Relaxed point defects in MgTe4Li6 (P-4m2)

Each is one defect in a periodic cell, named by the atoms that it adds and removes. Nearby atoms may have rearranged, and its site needn't be the most stable one. Unless it was free, the lattice is the bulk crystal's, which may come from another functional.

One interstitial H atom (HLi12Mg2Te8, net moment 1 μB), relaxed in r2SCAN with the lattice free:
23
Lattice="-4.5513 -4.6202 0.0228 -4.5514 4.6202 0.0216 -4.4871 -0.0016 -13.1029" pbc="T T T"
Mg -13.508 0 -12.989
Te -9.24 -2.245 -11.427
Te -9.24 2.244 -11.427
H -12.39 0 -11.317
Li -6.934 -2.33 -9.847
Li -4.546 0 -9.815
Li -6.934 2.33 -9.848
Li -9.149 0 -9.694
Te -6.842 0 -8.177
Te -11.41 0 -8.109
Li -6.843 -2.302 -6.526
Li -9.108 0 -6.502
Li -4.577 0 -6.528
Li -6.843 2.302 -6.527
Te -4.56 -2.309 -4.9
Te -4.56 2.31 -4.901
Li -4.534 0.001 -3.351
Li -9.111 0.001 -3.325
Li -6.827 -2.322 -3.164
Li -6.827 2.323 -3.164
Te -6.83 0.001 -1.667
Te -2.245 0.001 -1.627
Mg -4.547 0.001 -0.018
